Relaxed structures from a DFT study of one Mo atom on free-standing monolayer 1H-MoSe2 with one Se vacancy in the upper face

They can include metastable forms and reference structures, such as a clean host or a free molecule. Learned potentials proposed many of the starting structures, and made any amorphous part.

A slab (Mo28Se53), relaxed in r2SCAN+rVV10:
81
Lattice="14.8664 8.5831 0 -14.8664 8.5831 0 0 0 17" pbc="T T F"
Se 0 17.158 6.7
Se -1.65 2.907 6.826
Se 1.655 2.892 6.838
Se 11.505 8.543 6.821
Se -1.693 14.269 6.834
Se -6.61 5.712 6.938
Se -3.315 5.714 6.93
Se 3.3 5.731 6.915
Se 6.584 5.716 6.922
Se -0.004 5.761 6.892
Se -11.558 8.569 6.853
Se -8.273 8.571 6.929
Se -4.97 8.568 6.94
Se -1.664 8.587 6.928
Se 1.65 8.598 6.928
Se 4.946 8.59 6.939
Se 8.242 8.582 6.923
Se -9.918 11.436 6.906
Se -6.629 11.419 6.923
Se -3.32 11.424 6.915
Se -0.005 11.441 6.912
Se 3.293 11.45 6.933
Se 6.604 11.438 6.938
Se 9.909 11.437 6.917
Se -5.006 14.27 6.886
Se 1.66 14.297 6.853
Se 4.962 14.292 6.914
Mo 1.577 0.939 8.438
Mo 13.258 9.492 8.382
Mo -0.04 15.319 8.431
Mo 0.011 3.824 8.509
Mo 3.289 3.801 8.549
Mo -1.659 12.404 8.55
Mo -3.324 15.23 8.502
Mo 3.285 15.265 8.534
Mo -3.283 3.781 8.559
Mo 6.59 3.804 8.577
Mo -8.273 6.667 8.587
Mo -4.959 6.66 8.598
Mo -1.655 6.671 8.576
Mo 1.644 6.681 8.572
Mo 4.942 6.673 8.587
Mo 8.247 6.665 8.569
Mo -9.95 9.532 8.559
Mo -6.628 9.523 8.592
Mo -3.315 9.532 8.589
Mo -0.009 9.543 8.583
Mo 3.293 9.547 8.595
Mo 6.605 9.533 8.595
Mo 9.93 9.52 8.553
Mo -4.973 12.384 8.568
Mo 1.625 12.427 8.564
Mo 4.946 12.401 8.589
Mo 8.263 12.385 8.592
Se -1.553 2.748 10.159
Se 1.598 2.784 10.166
Se 4.924 2.848 10.223
Se -3.288 5.682 10.234
Se 0 5.699 10.211
Se 3.283 5.697 10.227
Se 6.598 5.714 10.236
Se 11.678 8.538 10.152
Se -11.696 8.586 10.176
Se -8.306 8.58 10.237
Se -1.658 8.578 10.241
Se 1.639 8.583 10.243
Se 4.946 8.581 10.25
Se 8.285 8.573 10.229
Se -6.622 11.439 10.238
Se 9.938 11.415 10.226
Se -3.304 11.46 10.227
Se -0.016 11.467 10.226
Se 3.273 11.475 10.24
Se -4.951 14.301 10.205
Se 4.917 14.319 10.228
Se -1.631 14.382 10.163
Se 1.574 14.423 10.179
Se -6.617 5.711 10.251
Se -4.967 8.575 10.25
Mo 14.677 8.645 10.3
Se 6.602 11.442 10.25

A slab (Mo28Se53), relaxed in r2SCAN+rVV10:
81
Lattice="14.8664 8.5831 0 -14.8664 8.5831 0 0 0 17" pbc="T T F"
Se -14.859 8.578 6.699
Se -1.646 2.874 6.849
Se 1.653 2.88 6.843
Se -11.494 8.547 6.825
Se 11.553 8.571 6.849
Se -1.668 14.294 6.843
Se 1.717 14.262 6.825
Se -4.943 2.853 6.903
Se -9.845 5.683 6.883
Se -6.569 5.713 6.921
Se -3.285 5.722 6.922
Se 0.011 5.74 6.908
Se 3.312 5.699 6.94
Se 6.607 5.706 6.938
Se -8.225 8.578 6.918
Se -4.929 8.585 6.942
Se -1.639 8.59 6.938
Se 1.666 8.577 6.938
Se 4.966 8.558 6.942
Se 8.267 8.566 6.922
Se -9.903 11.435 6.92
Se -6.595 11.434 6.938
Se -3.281 11.447 6.94
Se 0.011 11.441 6.919
Se 3.325 11.416 6.918
Se 6.634 11.415 6.921
Se -4.966 14.285 6.908
Mo -1.584 0.914 8.445
Mo -13.243 9.466 8.404
Mo 0.046 15.317 8.404
Mo -0.005 3.802 8.526
Mo -11.523 6.652 8.498
Mo 11.571 6.686 8.526
Mo -6.584 3.8 8.575
Mo -3.283 3.79 8.553
Mo 3.287 3.765 8.569
Mo -8.233 6.662 8.566
Mo -4.93 6.667 8.59
Mo -1.634 6.671 8.584
Mo 1.658 6.66 8.588
Mo 4.96 6.651 8.602
Mo 8.271 6.662 8.584
Mo -9.909 9.517 8.551
Mo -6.591 9.528 8.594
Mo -3.281 9.544 8.602
Mo 0.016 9.541 8.592
Mo 3.318 9.526 8.594
Mo 6.627 9.517 8.59
Mo 9.942 9.53 8.553
Mo -8.256 12.381 8.592
Mo -4.94 12.399 8.588
Mo -1.618 12.436 8.569
Mo 1.669 12.405 8.551
Mo 4.98 12.381 8.566
Se 1.562 2.719 10.176
Se -4.923 2.842 10.222
Se -1.598 2.761 10.172
Se -9.901 5.716 10.2
Se -6.589 5.709 10.236
Se -3.276 5.687 10.233
Se 0.007 5.683 10.225
Se 3.293 5.67 10.242
Se -11.642 8.54 10.155
Se -8.267 8.568 10.228
Se 1.664 8.572 10.25
Se 8.303 8.575 10.233
Se 11.675 8.585 10.172
Se -9.925 11.408 10.229
Se -6.593 11.438 10.25
Se 6.628 11.434 10.236
Se -3.264 11.478 10.242
Se 0.024 11.473 10.229
Se 3.312 11.458 10.228
Se -4.919 14.318 10.225
Se 1.649 14.394 10.155
Se -1.575 14.453 10.176
Se 6.621 5.705 10.252
Mo -14.695 8.483 10.301
Se -4.936 8.577 10.253
Se -1.631 8.578 10.252
Se 4.97 8.568 10.253

A slab (Mo28Se53, net moment 2 μB), relaxed in r2SCAN+rVV10:
81
Lattice="14.8664 8.5831 0 -14.8664 8.5831 0 0 0 17" pbc="T T F"
Mo -0.015 15.223 5.941
Se -0.01 0.085 7.52
Se -1.683 2.899 7.638
Se 11.542 8.611 7.643
Se -1.746 14.24 7.587
Se 1.75 14.232 7.569
Se -4.966 2.874 7.719
Se 1.674 2.868 7.662
Se 4.961 2.87 7.728
Se -9.871 5.721 7.7
Se -6.598 5.726 7.737
Se -3.313 5.732 7.729
Se 0 5.732 7.711
Se 3.307 5.718 7.735
Se 6.595 5.72 7.742
Se 9.873 5.721 7.703
Se -11.557 8.617 7.654
Se -8.254 8.591 7.73
Se -4.964 8.58 7.746
Se -1.661 8.575 7.729
Se 1.66 8.571 7.729
Se 4.96 8.571 7.745
Se 8.247 8.585 7.725
Se -6.615 11.443 7.74
Se -3.326 11.416 7.714
Se 0 11.412 7.688
Se 3.327 11.41 7.71
Se 6.613 11.439 7.733
Mo 0.037 15.277 9.143
Mo -1.597 0.98 9.224
Mo 1.573 0.924 9.25
Mo -0.005 3.784 9.323
Mo -11.571 6.701 9.299
Mo 11.567 6.706 9.301
Mo -1.642 12.391 9.328
Mo 1.649 12.393 9.326
Mo -6.606 3.818 9.39
Mo -3.294 3.807 9.365
Mo 3.29 3.795 9.375
Mo 6.602 3.815 9.399
Mo -8.258 6.681 9.383
Mo -4.954 6.674 9.402
Mo -1.652 6.668 9.383
Mo 1.649 6.665 9.385
Mo 4.949 6.667 9.405
Mo 8.257 6.68 9.385
Mo -9.932 9.539 9.365
Mo -6.615 9.539 9.401
Mo -3.306 9.537 9.393
Mo 0.001 9.533 9.372
Mo 3.304 9.531 9.391
Mo 6.611 9.536 9.397
Mo 9.924 9.542 9.354
Mo -4.95 12.407 9.377
Mo 4.95 12.403 9.371
Se 11.683 8.602 10.948
Se -1.565 14.408 10.891
Se 1.59 14.398 10.91
Se -4.937 2.849 11.03
Se -1.599 2.776 10.984
Se 1.584 2.757 10.981
Se -9.954 5.749 11.005
Se -3.29 5.698 11.045
Se -0.002 5.675 11.017
Se 3.284 5.693 11.049
Se 9.956 5.755 11.01
Se -11.686 8.58 10.964
Se -8.292 8.587 11.044
Se -1.644 8.58 11.041
Se 1.644 8.578 11.042
Se 8.291 8.59 11.04
Se -9.933 11.429 11.042
Se -3.277 11.474 11.026
Se 0.003 11.47 11.004
Se 3.28 11.469 11.023
Se 6.598 11.455 11.044
Se -6.615 5.723 11.053
Se 6.613 5.723 11.057
Se -4.956 8.587 11.059
Se 4.954 8.583 11.057
Se -6.598 11.456 11.051

A slab (Mo28Se53, net moment 2 μB), relaxed in r2SCAN+rVV10:
81
Lattice="14.8664 8.5831 0 -14.8664 8.5831 0 0 0 17" pbc="T T F"
Mo -0.002 2.033 5.88
Se -0.001 17.14 7.586
Se -1.712 2.872 7.686
Se 1.709 2.873 7.685
Se -11.516 8.573 7.679
Se 11.513 8.573 7.678
Se -1.639 14.284 7.727
Se 1.638 14.283 7.726
Se -6.61 5.724 7.796
Se -3.323 5.743 7.777
Se -0.002 5.744 7.751
Se 3.32 5.744 7.777
Se 6.608 5.724 7.796
Se -8.244 8.582 7.786
Se -4.954 8.59 7.808
Se -1.655 8.592 7.8
Se 1.653 8.592 7.8
Se 4.952 8.589 7.807
Se 8.242 8.582 7.786
Se -9.877 11.447 7.77
Se -6.598 11.438 7.797
Se -3.3 11.44 7.796
Se -0.001 11.437 7.792
Se 3.298 11.439 7.796
Se 6.596 11.438 7.797
Se 9.874 11.448 7.77
Se -4.969 14.289 7.77
Se 4.967 14.289 7.77
Mo -0.001 3.789 9.349
Mo -13.216 9.455 9.261
Mo 13.213 9.453 9.261
Mo 0.001 15.345 9.318
Mo -3.326 3.812 9.405
Mo 3.324 3.812 9.405
Mo -11.584 6.688 9.377
Mo -8.268 6.677 9.443
Mo -1.653 6.664 9.434
Mo 1.65 6.664 9.433
Mo 8.266 6.677 9.442
Mo 11.582 6.69 9.377
Mo -9.929 9.53 9.412
Mo 9.926 9.53 9.412
Mo -8.251 12.394 9.448
Mo -4.948 12.399 9.449
Mo -1.642 12.415 9.435
Mo 1.64 12.414 9.435
Mo 4.946 12.399 9.449
Mo 8.249 12.394 9.448
Mo -4.957 6.676 9.456
Mo 4.955 6.676 9.456
Mo -6.611 9.537 9.461
Mo -3.301 9.542 9.464
Mo -0.001 9.538 9.458
Mo 3.299 9.541 9.464
Mo 6.608 9.537 9.46
Se -1.614 2.741 10.969
Se 1.611 2.743 10.969
Se -11.669 8.576 11.031
Se 11.665 8.576 11.032
Se -1.595 14.414 11.035
Se 1.595 14.412 11.036
Se -6.619 5.721 11.108
Se -3.295 5.69 11.094
Se -0.001 5.655 11.058
Se 3.293 5.69 11.093
Se 6.616 5.721 11.107
Se 9.952 5.745 11.077
Se -8.294 8.586 11.098
Se -4.957 8.582 11.12
Se -1.649 8.565 11.11
Se 1.647 8.565 11.11
Se 4.955 8.582 11.12
Se 8.292 8.585 11.097
Se -9.928 11.431 11.083
Se -6.602 11.45 11.114
Se 6.6 11.449 11.114
Se 9.926 11.431 11.083
Se -3.286 11.469 11.111
Se -0.001 11.465 11.105
Se 3.285 11.468 11.111
Se 4.913 14.328 11.077

A slab (Mo28Se53, net moment 4 μB), relaxed in r2SCAN+rVV10:
81
Lattice="14.8664 8.5831 0 -14.8664 8.5831 0 0 0 17" pbc="T T F"
Mo -13.231 7.641 5.875
Se 14.803 8.592 7.615
Se -1.69 2.906 7.699
Se 1.656 2.855 7.724
Se -11.549 8.62 7.716
Se 11.526 8.598 7.724
Se 1.676 14.235 7.671
Se -1.672 14.288 7.704
Se -4.969 2.87 7.786
Se 4.967 2.877 7.792
Se -9.881 5.708 7.76
Se -6.6 5.728 7.799
Se -3.316 5.74 7.792
Se -0.004 5.737 7.776
Se 3.305 5.712 7.8
Se 6.606 5.723 7.811
Se 9.899 5.722 7.782
Se -8.242 8.593 7.791
Se -4.955 8.592 7.812
Se -1.659 8.585 7.8
Se 1.656 8.573 7.8
Se 4.959 8.566 7.813
Se 8.249 8.582 7.797
Se -6.607 11.449 7.809
Se -3.308 11.443 7.792
Se -0.007 11.417 7.775
Se 3.319 11.408 7.785
Se 6.613 11.432 7.799
Mo 1.547 0.911 9.315
Mo -1.618 0.996 9.292
Mo 0.048 15.285 9.263
Mo -3.299 3.815 9.428
Mo -0.012 3.787 9.385
Mo 3.284 3.783 9.435
Mo -8.265 6.682 9.442
Mo -1.655 6.672 9.449
Mo 11.584 6.697 9.392
Mo -9.915 9.546 9.431
Mo 9.918 9.542 9.431
Mo -1.637 12.416 9.416
Mo 1.652 12.386 9.415
Mo 4.952 12.397 9.438
Mo 3.29 15.259 9.363
Mo -6.609 3.819 9.454
Mo 6.605 3.817 9.465
Mo -4.956 6.681 9.464
Mo 1.647 6.662 9.451
Mo 4.95 6.661 9.47
Mo 8.265 6.679 9.458
Mo -6.61 9.541 9.466
Mo -3.3 9.547 9.464
Mo 0 9.532 9.451
Mo 3.305 9.526 9.462
Mo 6.61 9.531 9.466
Mo -4.948 12.409 9.454
Se 1.572 2.746 11.04
Se -1.61 2.79 11.049
Se -11.684 8.575 11.009
Se 11.677 8.611 11.025
Se -1.562 14.411 11.008
Se 1.616 14.38 11.016
Se -4.94 2.858 11.097
Se -6.619 5.727 11.113
Se -3.296 5.705 11.108
Se -0.006 5.675 11.081
Se 3.282 5.682 11.11
Se 6.615 5.722 11.125
Se 9.957 5.751 11.09
Se -8.288 8.586 11.108
Se -4.953 8.591 11.124
Se -1.647 8.579 11.114
Se 1.646 8.571 11.114
Se 4.955 8.574 11.125
Se 8.287 8.588 11.114
Se -9.934 11.429 11.106
Se -6.599 11.455 11.12
Se -3.276 11.479 11.104
Se 0.004 11.465 11.088
Se 3.29 11.459 11.099
Se 6.6 11.452 11.111
Se 4.914 14.327 11.067

A slab (Mo28Se53), relaxed in r2SCAN+rVV10:
81
Lattice="14.8664 8.5831 0 -14.8664 8.5831 0 0 0 17" pbc="T T F"
Se 14.853 8.578 6.7
Se -1.669 2.897 6.837
Se 1.637 2.912 6.825
Se -11.521 8.546 6.822
Se 1.679 14.273 6.834
Se 4.944 2.857 6.917
Se -6.598 5.72 6.923
Se -3.314 5.735 6.915
Se 3.302 5.719 6.928
Se 6.596 5.715 6.938
Se 9.892 5.713 6.914
Se -0.01 5.766 6.891
Se -8.257 8.586 6.924
Se -4.961 8.594 6.939
Se -1.665 8.603 6.926
Se 1.651 8.591 6.926
Se 4.957 8.572 6.939
Se 8.26 8.575 6.929
Se 11.545 8.573 6.853
Se -6.618 11.442 6.938
Se -0.008 11.444 6.91
Se 3.308 11.428 6.915
Se 6.616 11.423 6.923
Se 9.905 11.44 6.907
Se -3.308 11.454 6.932
Se -1.672 14.301 6.853
Se 4.992 14.274 6.887
Mo -1.59 0.944 8.437
Mo -13.274 9.498 8.382
Mo 0.027 15.322 8.432
Mo -3.302 3.806 8.549
Mo -0.025 3.829 8.508
Mo 11.569 6.685 8.534
Mo 1.645 12.406 8.549
Mo 3.309 15.233 8.503
Mo 3.27 3.786 8.557
Mo 6.589 3.806 8.592
Mo -8.262 6.669 8.57
Mo -4.956 6.677 8.587
Mo -1.658 6.685 8.571
Mo 1.641 6.676 8.574
Mo 4.946 6.664 8.597
Mo 8.259 6.67 8.587
Mo -9.946 9.524 8.554
Mo -6.619 9.537 8.595
Mo -0.005 9.547 8.581
Mo 3.302 9.536 8.588
Mo 6.615 9.527 8.593
Mo 9.938 9.536 8.56
Mo -3.307 9.552 8.595
Mo -4.96 12.405 8.588
Mo -1.639 12.43 8.563
Mo 4.96 12.388 8.568
Mo 8.264 12.391 8.578
Se -1.61 2.789 10.166
Se 1.54 2.755 10.158
Se 4.914 2.836 10.226
Se -4.936 2.852 10.223
Se -6.612 5.718 10.236
Se -3.296 5.702 10.227
Se -0.013 5.704 10.21
Se 3.275 5.687 10.233
Se 9.936 5.74 10.228
Se -11.696 8.541 10.153
Se -8.3 8.577 10.23
Se -4.96 8.586 10.249
Se -1.653 8.588 10.242
Se 1.645 8.582 10.239
Se 4.953 8.578 10.25
Se 8.293 8.583 10.237
Se 11.685 8.589 10.177
Se -6.616 11.447 10.25
Se 6.609 11.442 10.239
Se -3.286 11.479 10.239
Se 0.002 11.47 10.225
Se 3.291 11.462 10.227
Se 4.936 14.304 10.206
Se -1.586 14.424 10.178
Se 1.616 14.383 10.164
Se 6.603 5.715 10.251
Mo -14.695 8.658 10.3

A slab (Mo28Se53), relaxed in r2SCAN+rVV10:
81
Lattice="14.8664 8.5831 0 -14.8664 8.5831 0 0 0 17" pbc="T T F"
Se -0.012 17.145 6.699
Se -1.665 2.858 6.848
Se 1.633 2.864 6.843
Se -11.514 8.532 6.825
Se 11.534 8.554 6.848
Se 1.697 14.247 6.824
Se -1.689 14.277 6.842
Se -6.59 5.697 6.919
Se -3.305 5.706 6.921
Se -0.008 5.724 6.907
Se 3.292 5.684 6.938
Se 6.587 5.69 6.936
Se 4.946 8.543 6.941
Se -8.246 8.562 6.917
Se -4.949 8.569 6.941
Se -1.658 8.574 6.936
Se 1.646 8.561 6.936
Se 8.248 8.55 6.92
Se -9.923 11.419 6.918
Se -6.616 11.418 6.936
Se -3.301 11.431 6.938
Se -0.008 11.425 6.918
Se 3.304 11.401 6.917
Se 6.613 11.399 6.919
Se 9.904 11.42 6.902
Se -4.987 14.269 6.906
Se 5.001 14.251 6.882
Mo -13.262 9.451 8.405
Mo 13.263 9.48 8.444
Mo 0.025 15.301 8.403
Mo -0.024 3.786 8.526
Mo 11.55 6.669 8.525
Mo 3.323 15.22 8.497
Mo 3.268 3.75 8.568
Mo -3.302 3.774 8.552
Mo -8.253 6.646 8.565
Mo 1.638 6.645 8.587
Mo 4.94 6.636 8.6
Mo 8.251 6.646 8.582
Mo -4.949 6.651 8.588
Mo -1.654 6.655 8.582
Mo -9.929 9.502 8.551
Mo -6.611 9.512 8.593
Mo -3.301 9.528 8.6
Mo -0.004 9.526 8.591
Mo 3.298 9.511 8.593
Mo 6.607 9.502 8.588
Mo 9.922 9.514 8.552
Mo -8.276 12.365 8.591
Mo -4.96 12.383 8.586
Mo -1.638 12.419 8.568
Mo 1.648 12.39 8.551
Mo 4.96 12.366 8.565
Mo 8.263 12.368 8.573
Se -1.617 2.745 10.172
Se 1.544 2.705 10.175
Se -6.609 5.693 10.234
Se -3.295 5.671 10.232
Se -0.013 5.667 10.224
Se 3.274 5.655 10.241
Se 6.601 5.69 10.25
Se -11.663 8.525 10.156
Se -8.287 8.552 10.227
Se 1.644 8.557 10.248
Se 8.283 8.56 10.232
Se 11.655 8.569 10.171
Se -9.944 11.393 10.229
Se -6.613 11.422 10.248
Se 3.292 11.442 10.227
Se 6.608 11.418 10.234
Se 9.923 11.409 10.22
Se -3.285 11.462 10.241
Se 0.003 11.457 10.228
Se -4.939 14.302 10.223
Se 4.945 14.283 10.2
Se -1.596 14.436 10.175
Se 1.628 14.38 10.155
Se -4.956 8.561 10.251
Se -1.651 8.562 10.25
Se 4.951 8.553 10.251
Mo 0.148 17.047 10.301

A slab (Mo28Se53), relaxed in r2SCAN+rVV10:
81
Lattice="14.8664 8.5831 0 -14.8664 8.5831 0 0 0 17" pbc="T T F"
Se -0.001 0.013 6.7
Se -11.522 8.576 6.834
Se 11.522 8.577 6.838
Se -1.706 14.29 6.823
Se 1.704 14.289 6.822
Se -4.954 2.867 6.909
Se -1.649 2.878 6.855
Se 1.647 2.881 6.853
Se 4.952 2.867 6.908
Se -9.867 5.706 6.888
Se -6.585 5.723 6.925
Se -3.295 5.721 6.931
Se -0.001 5.742 6.915
Se 3.293 5.721 6.931
Se 6.583 5.723 6.925
Se 9.865 5.707 6.889
Se -8.243 8.585 6.914
Se -4.945 8.584 6.939
Se -1.651 8.593 6.938
Se 1.649 8.593 6.938
Se 4.943 8.583 6.939
Se 8.242 8.585 6.915
Se -6.615 11.438 6.925
Se -3.303 11.444 6.926
Se 3.301 11.443 6.925
Se 6.614 11.438 6.924
Se -0.001 11.456 6.917
Mo -13.254 9.483 8.433
Mo 13.256 9.482 8.438
Mo 0 15.328 8.381
Mo -0.001 3.803 8.534
Mo -11.538 6.685 8.505
Mo 11.536 6.686 8.506
Mo -9.921 9.538 8.548
Mo 9.919 9.538 8.549
Mo -6.599 3.813 8.579
Mo -3.287 3.788 8.563
Mo 3.285 3.788 8.562
Mo 6.597 3.813 8.579
Mo -8.248 6.675 8.569
Mo -4.943 6.672 8.594
Mo -1.646 6.676 8.588
Mo 1.644 6.676 8.588
Mo 4.941 6.671 8.593
Mo 8.247 6.675 8.57
Mo -6.607 9.536 8.587
Mo -3.299 9.548 8.596
Mo 3.297 9.548 8.596
Mo 6.605 9.536 8.587
Mo -0.001 9.556 8.591
Mo -4.962 12.404 8.572
Mo -1.646 12.438 8.555
Mo 1.644 12.437 8.554
Mo 4.96 12.404 8.571
Se -1.59 2.747 10.179
Se 1.587 2.746 10.178
Se -9.92 5.739 10.207
Se -6.605 5.72 10.24
Se -3.286 5.69 10.239
Se -0.001 5.69 10.228
Se 3.284 5.689 10.238
Se 6.602 5.72 10.24
Se 9.918 5.739 10.208
Se -11.648 8.577 10.164
Se -8.282 8.585 10.226
Se -4.953 8.586 10.249
Se 1.645 8.589 10.25
Se 4.95 8.586 10.249
Se 8.279 8.585 10.227
Se 11.644 8.578 10.165
Se -9.931 11.429 10.224
Se -6.61 11.449 10.238
Se 6.608 11.449 10.238
Se 9.929 11.429 10.224
Se -3.289 11.484 10.231
Se -0.001 11.492 10.225
Se 3.287 11.484 10.23
Se -1.618 14.449 10.154
Se 1.618 14.447 10.154
Se -1.647 8.589 10.25
Mo 0.012 16.976 10.3

A slab (Mo28Se53, net moment 2 μB), relaxed in r2SCAN+rVV10:
81
Lattice="14.8664 8.5831 0 -14.8664 8.5831 0 0 0 17" pbc="T T F"
Se 14.413 8.835 5.764
Mo 0.738 16.73 7.568
Se 1.662 2.901 7.838
Se -11.591 8.577 7.754
Se -1.691 14.26 7.838
Se 1.633 14.317 7.754
Se -1.602 2.762 7.869
Se 4.949 2.886 7.894
Se -6.608 5.708 7.899
Se -3.295 5.678 7.901
Se -0.007 5.724 7.891
Se 3.303 5.729 7.907
Se 6.603 5.725 7.908
Se -8.276 8.589 7.889
Se -4.962 8.56 7.909
Se -1.667 8.569 7.908
Se 1.645 8.577 7.905
Se 4.963 8.584 7.909
Se 8.292 8.581 7.901
Se 11.663 8.573 7.869
Se -6.615 11.436 7.905
Se -3.319 11.425 7.907
Se -0.035 11.421 7.894
Se 3.281 11.439 7.889
Se 6.61 11.435 7.899
Se 9.932 11.421 7.895
Se -4.971 14.293 7.891
Se 4.953 14.296 7.86
Mo 13.471 9.377 9.44
Mo 1.57 1.037 9.469
Mo -3.268 3.751 9.546
Mo 0.017 3.785 9.519
Mo -8.288 6.673 9.536
Mo 9.974 9.521 9.546
Mo -9.96 9.553 9.524
Mo 1.603 12.416 9.524
Mo 4.934 12.407 9.536
Mo -3.28 15.242 9.52
Mo -0.123 15.272 9.469
Mo 3.262 15.272 9.473
Mo 3.291 3.813 9.561
Mo 6.599 3.811 9.561
Mo -4.954 6.645 9.56
Mo -1.657 6.655 9.557
Mo 1.645 6.67 9.561
Mo 4.952 6.678 9.568
Mo 8.265 6.674 9.557
Mo -6.625 9.523 9.557
Mo -3.317 9.522 9.568
Mo -0.011 9.529 9.56
Mo 3.297 9.542 9.557
Mo 6.625 9.534 9.56
Mo -4.964 12.39 9.562
Mo -1.666 12.392 9.561
Mo 8.267 12.382 9.554
Se -1.558 2.681 11.141
Se -11.689 8.598 11.13
Se 11.755 8.575 11.142
Se 1.566 14.391 11.13
Se 1.596 2.848 11.236
Se -6.629 5.712 11.204
Se -3.29 5.663 11.21
Se -0.011 5.686 11.2
Se 3.295 5.718 11.223
Se 6.61 5.722 11.22
Se 9.927 5.733 11.2
Se -8.316 8.586 11.192
Se -4.972 8.557 11.217
Se -1.66 8.564 11.22
Se 1.648 8.581 11.217
Se 4.96 8.594 11.217
Se 8.308 8.584 11.21
Se -9.931 11.425 11.208
Se -6.617 11.432 11.218
Se -3.314 11.437 11.223
Se 9.942 11.415 11.206
Se -0.002 11.454 11.208
Se 3.263 11.475 11.192
Se 6.595 11.451 11.204
Se -1.678 14.344 11.236
Se 4.893 14.33 11.17
